Relaxed point defects in Be2CdMgS4 (C2221)

Each is one defect in a periodic cell, named by the atoms that it adds and removes. Nearby atoms may have rearranged, and its site needn't be the most stable one. Unless it was free, the lattice is the bulk crystal's, which may come from another functional.

P in place of one S atom (Be16Cd8Mg8PS31, charge +1), loosely relaxed in r2SCAN:
64
Lattice="0 8.8638 -7.6863 0 8.8638 7.6863 9.0675 0 -7.6863" pbc="T T T"
S 8.723 7.133 -11.706
Be 7.486 8.903 -11.587
S 8.781 10.579 -11.366
Be 4.805 7.349 -9.956
S 6.34 8.676 -9.866
Mg 9.063 5.962 -9.6
Mg 4.605 10.379 -9.552
Mg 9.009 14.845 -9.584
S 7.415 4.126 -9.411
S 7.401 13.011 -9.372
P 2.876 8.529 -9.13
S 3.945 6.868 -8.182
Be 6.209 13.26 -7.675
Be 6.501 3.841 -7.638
Cd 7.489 8.943 -7.634
Be 1.496 8.931 -7.535
S 4.845 11.612 -7.481
S 7.377 4.642 -6.029
S 7.48 13.429 -6.016
S 2.723 9.284 -5.868
Be 9.066 14.856 -5.751
Mg 4.365 7.506 -5.742
Be 4.502 10.514 -5.736
S 6.169 9.125 -5.536
S 4.206 2.706 -3.964
S 8.649 7.074 -4.049
S 4.215 11.621 -3.986
Be 7.453 8.868 -3.868
Cd 6.207 13.185 -3.915
Be 2.918 13.324 -3.871
Be 2.93 4.446 -3.842
Cd 6.158 4.381 -3.837
S 4.347 14.985 -3.809
S 4.264 6.144 -3.727
Cd 1.579 8.808 -3.71
S 8.914 10.438 -3.67
S 1.68 4.216 -2.176
S 6.206 8.678 -2.192
S 1.648 13.108 -2.223
Be 0.057 2.8 -1.982
Be 4.593 7.261 -1.961
Mg 4.496 10.396 -1.916
Be 0.013 11.702 -1.938
S 2.9 8.572 -1.628
S 0.241 1.739 -0.173
S 4.933 6.123 -0.228
S 0.388 10.571 -0.197
Cd 2.839 13.357 -0.066
Cd 2.956 4.478 -0.049
Be 1.652 8.83 0.038
Cd 7.409 8.848 -0.023
S 0.282 7.167 0.173
S 4.762 11.657 0.193
S 0.247 16.033 0.224
Mg 4.579 7.364 1.811
S 2.834 9.071 1.756
Mg 0.11 2.908 1.948
Be 0.015 6.007 1.887
Mg 0.135 11.694 1.95
Be 4.485 10.447 1.982
S 1.718 4.723 2.117
S 6.202 9.165 2.139
S 1.723 13.557 2.15
Cd 1.691 8.493 3.967

P in place of one S atom (Be16Cd8Mg8PS31, charge +3), loosely relaxed in r2SCAN:
64
Lattice="0 8.8638 -7.6863 0 8.8638 7.6863 9.0675 0 -7.6863" pbc="T T T"
S 8.634 7.11 -11.735
Be 7.427 8.853 -11.604
S 8.768 10.536 -11.386
S 6.205 8.664 -9.859
Be 8.97 3.051 -9.786
Mg 5.37 10.937 -9.754
Mg 9.015 14.779 -9.752
Be 5.039 6.979 -9.683
Mg 8.975 6.024 -9.602
S 7.292 4.268 -9.435
S 7.22 12.811 -9.396
P 2.176 9.763 -8.685
S 4.832 6.144 -7.858
S 3.795 10.916 -7.83
Be 6.469 13.759 -7.754
Be 6.149 4.418 -7.686
Cd 7.507 8.834 -7.671
Be 1.773 8.26 -7.279
S 7.493 4.675 -6.067
S 7.416 13.459 -6.032
Mg 4.707 7.231 -5.688
Be 4.244 10.182 -5.749
S 2.759 8.706 -5.643
S 6.15 9.187 -5.616
S 4.229 2.754 -4.055
S 4.127 11.549 -4.145
Cd 6.168 4.489 -4.014
S 8.857 7.301 -4.025
Be 2.928 4.48 -3.871
Be 7.418 8.924 -3.9
Cd 6.075 13.183 -3.944
Be 2.878 13.273 -3.868
S 8.66 10.682 -3.742
S 4.299 6.112 -3.596
S 4.199 15.019 -3.627
Cd 1.483 8.683 -3.504
S 1.61 4.33 -2.26
S 6.239 8.649 -2.186
S 1.616 13.046 -2.201
Mg 4.545 10.423 -1.982
Be 0.072 11.61 -1.95
Be 4.593 7.291 -1.901
S 2.953 8.617 -1.546
S 0.366 1.877 -0.375
S 0.362 10.535 -0.204
Cd 2.835 4.581 -0.113
S 4.867 6.111 -0.138
Cd 7.495 8.893 -0.053
Cd 2.902 13.239 -0.062
Be 1.681 8.854 0.093
S 4.844 11.598 0.138
S 0.214 15.894 0.129
S 0.348 7.175 0.174
S 2.854 9.131 1.815
Be 0.066 6.102 1.933
Be 4.536 10.476 1.888
Mg 0.117 11.764 1.851
Be -0.001 14.817 1.949
Mg 0.126 2.94 1.962
Mg 4.54 7.376 1.974
S 1.735 4.752 2.123
S 6.242 9.146 2.083
S 1.728 13.583 2.115
Cd 1.694 9.224 4.043

P in place of one S atom (Be16Cd8Mg8PS31, charge +2, atomic moments summing to 0.5 μB), loosely relaxed in r2SCAN:
64
Lattice="0 8.8638 -7.6863 0 8.8638 7.6863 9.0675 0 -7.6863" pbc="T T T"
S 8.712 7.135 -11.702
Be 7.478 8.899 -11.589
S 8.761 10.576 -11.357
Be 4.86 7.238 -9.973
S 6.285 8.661 -9.868
Mg 4.712 10.495 -9.617
Mg 8.967 14.818 -9.576
S 7.423 4.149 -9.418
S 7.372 12.979 -9.382
P 2.801 8.433 -9.029
S 3.932 6.868 -8.199
Be 6.192 13.249 -7.682
Be 6.521 3.877 -7.642
Cd 7.492 8.928 -7.637
S 4.814 11.58 -7.482
Be 1.459 8.968 -7.439
S 7.368 4.702 -6.027
S 7.462 13.446 -6.028
S 2.736 9.259 -5.836
Be 9.06 14.871 -5.752
Mg 4.378 7.487 -5.698
Be 4.509 10.494 -5.721
S 1.71 4.712 -5.535
S 6.181 9.108 -5.534
S 4.185 2.709 -4.008
S 8.74 7.112 -4.024
S 4.223 11.618 -3.987
Cd 6.148 4.393 -3.856
Be 7.473 8.864 -3.862
Cd 6.209 13.179 -3.92
Be 2.908 13.303 -3.872
Be 2.918 4.455 -3.842
S 4.314 14.977 -3.831
S 4.256 6.13 -3.709
Cd 1.561 8.814 -3.686
S 8.923 10.454 -3.656
S 1.691 4.207 -2.172
S 6.217 8.652 -2.201
S 1.639 13.111 -2.215
Be 0.065 2.819 -1.968
Be 4.587 7.251 -1.956
Mg 0.022 5.966 -1.916
Mg 4.521 10.382 -1.932
Be 0.007 11.694 -1.933
S 2.909 8.577 -1.631
S 4.925 6.103 -0.237
S 0.382 10.573 -0.189
S 0.24 1.764 -0.147
Cd 2.941 4.486 -0.03
Be 1.652 8.834 0.019
Cd 7.404 8.887 -0.038
Cd 2.787 13.205 -0.042
S 0.291 7.174 0.172
S 4.799 11.658 0.174
S 0.242 16.051 0.207
S 2.882 9.081 1.704
Mg 4.609 7.353 1.792
Be 0.039 6.026 1.897
Be 4.519 10.451 1.948
Mg 0.067 2.935 1.969
Mg 0.107 11.712 1.952
S 1.708 4.713 2.128
S 6.213 9.163 2.136
Cd 1.731 8.612 3.868

P in place of one S atom (Be32Cd16Mg16PS63, charge -1), relaxed in r2SCAN:
128
Lattice="9.0675 -8.8638 -7.6863 9.0675 8.8638 -7.6863 9.0675 -8.8638 7.6863" pbc="T T T"
S 17.841 -1.691 -11.713
Be 16.514 0.013 -11.536
S 19.796 -4.661 -9.858
S 15.273 -0.224 -9.859
Be 18.122 -6.033 -9.613
Mg 18.138 -2.885 -9.61
Be 13.606 -1.59 -9.615
Mg 13.593 1.546 -9.625
S 16.46 -4.649 -9.369
S 11.937 -0.235 -9.376
S 9.38 -7.168 -7.866
S 18.404 -7.157 -7.862
S 13.909 -2.724 -7.863
S 9.387 1.697 -7.873
Cd 16.476 -8.855 -7.692
Cd 21.044 -4.475 -7.697
Cd 11.97 -4.415 -7.676
Be 15.23 -4.427 -7.687
Be 10.708 -0.001 -7.691
Cd 16.499 0.019 -7.694
Cd 11.992 4.434 -7.696
S 22.968 -6.164 -7.54
S 13.901 -6.126 -7.504
S 9.374 -1.695 -7.512
S 18.433 -1.69 -7.511
S 13.936 2.741 -7.531
S 9.364 7.166 -7.511
S 11.932 -8.645 -6.011
S 20.992 -8.619 -5.986
S 7.392 -4.227 -6.02
S 16.488 -4.211 -6.022
S 11.924 0.245 -6.022
S 7.429 4.639 -6.002
Mg 13.609 -10.415 -5.757
Mg 22.665 -10.39 -5.789
Be 13.601 -7.285 -5.765
Be 22.669 -7.269 -5.772
Mg 9.072 -5.975 -5.767
Mg 18.15 -5.981 -5.77
Be 9.041 -2.839 -5.77
Be 18.146 -2.848 -5.773
Mg 13.588 -1.524 -5.756
Be 13.596 1.599 -5.775
Mg 9.105 2.874 -5.758
Be 9.076 6.018 -5.768
S 15.262 -8.636 -5.512
S 24.348 -8.624 -5.529
S 10.732 -4.195 -5.516
S 19.822 -4.202 -5.527
S 15.275 0.243 -5.527
S 10.757 4.671 -5.533
S 8.7 -1.698 -4.064
S 17.813 -10.565 -3.985
S 13.299 -6.151 -4.028
S 22.411 -6.101 -4.028
S 17.839 -1.705 -4.03
S 13.294 2.727 -4.024
Cd 15.273 -4.471 -3.855
Be 12.015 -4.42 -3.853
Be 7.435 0.003 -3.862
Cd 6.175 4.422 -3.856
Be 21.045 -13.286 -3.85
Be 16.503 -8.86 -3.831
Cd 19.764 -8.883 -3.845
Cd 10.702 -8.844 -3.844
Cd 6.229 -4.392 -3.807
Be 21.068 -4.424 -3.847
Cd 10.724 0.016 -3.796
Be 16.514 0.005 -3.841
Be 11.985 4.421 -3.844
S 13.305 -11.602 -3.657
S 22.379 -11.595 -3.678
S 17.834 -7.166 -3.665
S 8.767 -7.145 -3.653
S 13.376 -2.781 -3.694
S 8.729 1.709 -3.675
S 19.815 -13.521 -2.162
S 15.262 -9.08 -2.152
S 19.818 -4.655 -2.169
S 10.786 -4.645 -2.162
S 6.188 -0.204 -2.175
S 15.284 -0.234 -2.184
Be 18.142 -14.885 -1.92
Mg 18.133 -11.758 -1.906
Be 13.604 -10.455 -1.919
Mg 13.589 -7.312 -1.916
Be 9.08 -5.963 -1.918
Be 18.152 -6.024 -1.925
Mg 18.128 -2.892 -1.923
Mg 9.284 -2.723 -1.928
Be 4.543 -1.578 -1.926
Be 13.575 -1.608 -1.929
Mg 13.449 1.417 -1.932
Mg 4.52 1.555 -1.924
S 16.476 -13.533 -1.675
S 11.93 -9.096 -1.681
S 16.485 -4.685 -1.677
S 7.492 -4.545 -1.663
P 11.833 -0.421 -1.674
S 2.861 -0.233 -1.68
S 13.904 -11.613 -0.184
S 9.374 -7.151 -0.188
S 4.852 -2.722 -0.182
S 13.981 -2.75 -0.169
Be 15.218 -13.332 -0.007
Be 10.687 -8.857 -0.006
Cd 16.511 -8.854 -0.002
Be 6.198 -4.414 -0.017
Cd 12.002 -4.367 0.005
Be 15.253 -4.448 0.011
Be 1.621 -0.007 -0.001
Be 10.667 -0.015 0.008
Cd 16.485 0.014 -0.023
S 13.904 -6.13 0.181
S 9.294 -1.69 0.274
S 11.93 -8.639 1.672
S 7.384 -4.223 1.707
Mg 13.605 -10.416 1.911
Be 13.596 -7.276 1.913
Mg 9.078 -5.97 1.917
Be 9.026 -2.854 1.96
S 15.256 -8.631 2.147
S 10.736 -4.19 2.161
S 13.291 -6.127 3.655
Cd 10.705 -8.872 3.838
Cd 6.153 -4.477 3.867
S 13.314 -11.589 4.02
S 8.783 -7.163 4.019

P in place of one S atom (Be32Cd16Mg16PS63, atomic moments summing to 0.5 μB), relaxed in r2SCAN:
128
Lattice="9.0675 -8.8638 -7.6863 9.0675 8.8638 -7.6863 9.0675 -8.8638 7.6863" pbc="T T T"
S 17.827 -1.694 -11.709
Be 21.038 -4.425 -11.525
Be 16.508 0.008 -11.525
S 19.791 -4.657 -9.856
S 15.269 -0.222 -9.847
Be 18.123 -6.022 -9.609
Mg 18.12 -2.884 -9.607
Be 13.604 -1.59 -9.604
Mg 13.591 1.546 -9.613
S 16.456 -4.661 -9.36
S 11.936 -0.237 -9.36
S 9.388 -7.159 -7.864
S 18.424 -7.151 -7.851
S 13.906 -2.727 -7.856
S 9.378 1.697 -7.868
Cd 16.481 -8.836 -7.69
Cd 11.965 -4.419 -7.688
Be 15.222 -4.429 -7.68
Cd 21.021 -4.433 -7.697
Be 10.694 -0.004 -7.687
Cd 16.496 0.01 -7.683
Cd 11.971 4.438 -7.691
Be 19.716 -8.865 -7.643
Cd 25.594 -8.859 -7.65
S 22.945 -6.157 -7.526
S 13.897 -6.126 -7.503
S 9.364 -1.7 -7.513
S 18.43 -1.695 -7.508
S 13.902 2.734 -7.511
S 9.379 7.161 -7.505
S 11.931 -8.636 -6.003
S 20.981 -8.639 -5.977
S 7.396 -4.213 -6.014
S 16.463 -4.198 -6.002
S 11.919 0.232 -6.012
S 7.411 4.65 -6.001
Mg 13.602 -10.407 -5.765
Mg 22.663 -10.407 -5.761
Be 13.594 -7.272 -5.761
Be 22.648 -7.284 -5.761
Mg 9.083 -5.968 -5.761
Mg 18.135 -5.969 -5.752
Be 9.061 -2.835 -5.767
Be 18.136 -2.843 -5.768
Mg 13.586 -1.539 -5.75
Be 13.589 1.58 -5.776
Mg 9.084 2.884 -5.764
Be 9.069 6.018 -5.761
S 15.262 -8.629 -5.518
S 24.329 -8.627 -5.515
S 10.74 -4.185 -5.519
S 19.808 -4.197 -5.525
S 15.267 0.23 -5.52
S 10.745 4.668 -5.524
S 17.814 -10.569 -4.016
S 13.284 -6.129 -4.018
S 22.367 -6.122 -4.027
S 8.754 -1.683 -4.038
S 17.844 -1.698 -4.028
S 13.294 2.737 -4.032
Be 7.439 0.009 -3.85
Be 16.535 0.003 -3.862
Be 21.042 -13.289 -3.843
Cd 10.7 -8.865 -3.842
Be 16.502 -8.863 -3.839
Cd 19.757 -8.873 -3.82
Cd 15.238 -4.453 -3.84
Cd 6.172 -4.426 -3.846
Be 11.977 -4.416 -3.832
Be 21.045 -4.426 -3.844
Cd 10.718 0.053 -3.802
Cd 6.17 4.419 -3.846
S 13.299 -11.598 -3.662
S 22.373 -11.601 -3.659
S 8.77 -7.16 -3.663
S 17.827 -7.168 -3.658
S 8.736 1.716 -3.67
S 13.318 -2.734 -3.643
S 19.799 -13.518 -2.165
S 15.267 -9.093 -2.158
S 19.806 -4.657 -2.165
S 10.733 -4.636 -2.156
S 6.197 -0.22 -2.169
S 15.339 -0.236 -2.153
Mg 13.721 1.546 -1.974
Be 18.141 -14.889 -1.926
Mg 18.115 -11.76 -1.918
Be 13.602 -10.456 -1.919
Mg 13.595 -7.323 -1.918
Be 9.072 -6.011 -1.921
Be 18.139 -6.022 -1.919
Mg 9.049 -2.867 -1.933
Mg 18.13 -2.888 -1.922
Be 4.537 -1.586 -1.922
Be 13.678 -1.579 -1.901
Mg 4.527 1.551 -1.92
S 16.454 -13.551 -1.685
S 11.93 -9.102 -1.679
S 7.399 -4.661 -1.682
S 16.471 -4.671 -1.676
P 11.879 -0.349 -1.655
S 2.867 -0.232 -1.677
S 13.903 -11.611 -0.181
S 9.375 -7.164 -0.184
S 4.845 -2.731 -0.18
S 13.948 -2.741 -0.163
Be 15.217 -13.314 -0.005
Be 10.691 -8.867 -0.002
Cd 16.504 -8.854 0.002
Be 6.16 -4.435 -0.004
Cd 11.983 -4.412 -0.002
Be 15.242 -4.447 0.011
Be 1.631 -0.003 0.002
S 13.902 -6.131 0.181
S 9.326 -1.702 0.191
S 11.933 -8.638 1.674
S 7.4 -4.217 1.676
Mg 13.603 -10.412 1.918
Be 13.597 -7.276 1.92
Mg 9.087 -5.973 1.915
Be 9.055 -2.849 1.93
S 15.263 -8.633 2.159
S 10.741 -4.188 2.16
S 13.288 -6.13 3.661
Cd 10.715 -8.868 3.841
Cd 6.169 -4.419 3.833
S 13.301 -11.594 4.023
S 8.783 -7.164 4.013
